Relaxed structures: Fm-3m Pt(100) on P63/mmc CrSb(10-10)

6 cells of Pt(100) on 2 of CrSb(10-10), with [011] along [0001]; the film is strained by −0.3% and −1.2% in the plane and +1.3% along its normal. The learned potential PET-MAD placed the film on the substrate, for up to three pairs of terminations. DFT then relaxed up to 6 Å on each side of the interface, with the rest of the substrate held and the rest of the film rigid, and the same atoms of each slab alone.

The interface (Cr16Pt36Sb16), relaxed in r2SCAN+rVV10:
68
Lattice="0 5.5009 0 -8.3219 0 0 0 0 38.4" pbc="T T F"
Sb -4.161 1.375 6.759
Sb 0 1.375 6.759
Cr -6.241 0 7.96
Cr -2.08 0 7.96
Cr -6.241 2.751 7.96
Cr -2.08 2.751 7.96
Sb -4.161 4.126 9.161
Sb 0 4.126 9.161
Sb -6.241 1.375 10.362
Sb -2.08 1.375 10.362
Cr -4.161 0 11.564
Cr 0 0 11.564
Cr -4.161 2.751 11.564
Cr 0 2.751 11.564
Sb -6.241 4.126 12.765
Sb -2.08 4.126 12.765
Sb -4.161 1.375 13.966
Sb 0 1.375 13.966
Cr -6.241 0.003 15.154
Cr -6.241 2.752 15.15
Cr -2.081 2.756 15.151
Cr -2.08 5.5 15.154
Sb -8.318 4.125 16.37
Sb -4.165 4.125 16.37
Sb -6.241 1.386 17.546
Sb -2.081 1.381 17.546
Cr -8.298 0.064 18.763
Cr -4.184 0.064 18.765
Cr -8.305 2.693 18.784
Cr -4.178 2.694 18.785
Sb -2.08 4.146 19.546
Sb -6.242 4.136 19.77
Pt -7.687 0.09 21.446
Pt -4.802 0.09 21.448
Pt -7.686 2.74 21.487
Pt -4.803 2.74 21.489
Pt -2.083 2.712 21.645
Pt -2.084 0.076 21.653
Pt -6.245 1.407 23.535
Pt -6.245 4.166 23.515
Pt -3.513 1.405 23.584
Pt -0.653 1.405 23.584
Pt -3.501 4.159 23.591
Pt -0.665 4.159 23.59
Pt -7.62 0.034 25.562
Pt -4.869 0.034 25.562
Pt -2.083 0.037 25.561
Pt -7.62 2.791 25.561
Pt -4.869 2.791 25.562
Pt -2.083 2.781 25.562
Pt -6.244 1.413 27.535
Pt -3.47 1.413 27.535
Pt -0.697 1.413 27.535
Pt -6.244 4.164 27.535
Pt -3.47 4.164 27.535
Pt -0.697 4.164 27.535
Pt -7.631 0.038 29.519
Pt -4.857 0.038 29.519
Pt -2.083 0.038 29.519
Pt -7.631 2.788 29.519
Pt -4.857 2.788 29.519
Pt -2.083 2.788 29.519
Pt -6.243 1.415 31.453
Pt -3.47 1.415 31.453
Pt -0.696 1.415 31.453
Pt -6.243 4.166 31.453
Pt -3.47 4.166 31.453
Pt -0.696 4.166 31.453

The strained slab of Fm-3m Pt(100) alone (Pt36), relaxed in r2SCAN+rVV10:
36
Lattice="0 5.5009 0 -8.3219 0 0 0 0 23.04" pbc="T T F"
Pt -7.636 0.121 6.615
Pt -4.862 0.121 6.614
Pt -2.088 0.12 6.614
Pt -7.636 2.871 6.614
Pt -4.862 2.871 6.614
Pt -2.088 2.87 6.614
Pt -6.248 1.495 8.557
Pt -3.474 1.495 8.557
Pt -0.7 1.495 8.557
Pt -6.248 4.246 8.557
Pt -3.474 4.245 8.557
Pt -0.7 4.245 8.557
Pt -7.636 0.118 10.528
Pt -4.862 0.118 10.528
Pt -2.088 0.118 10.528
Pt -7.636 2.869 10.528
Pt -4.862 2.869 10.528
Pt -2.088 2.869 10.528
Pt -6.248 1.492 12.508
Pt -3.474 1.492 12.508
Pt -0.7 1.492 12.508
Pt -6.248 4.242 12.508
Pt -3.474 4.242 12.508
Pt -0.7 4.242 12.508
Pt -7.635 0.116 14.492
Pt -4.861 0.116 14.492
Pt -2.087 0.116 14.492
Pt -7.635 2.867 14.492
Pt -4.861 2.867 14.492
Pt -2.087 2.867 14.492
Pt -6.247 1.494 16.426
Pt -3.474 1.494 16.426
Pt -0.7 1.494 16.426
Pt -6.247 4.245 16.426
Pt -3.474 4.245 16.426
Pt -0.7 4.245 16.426
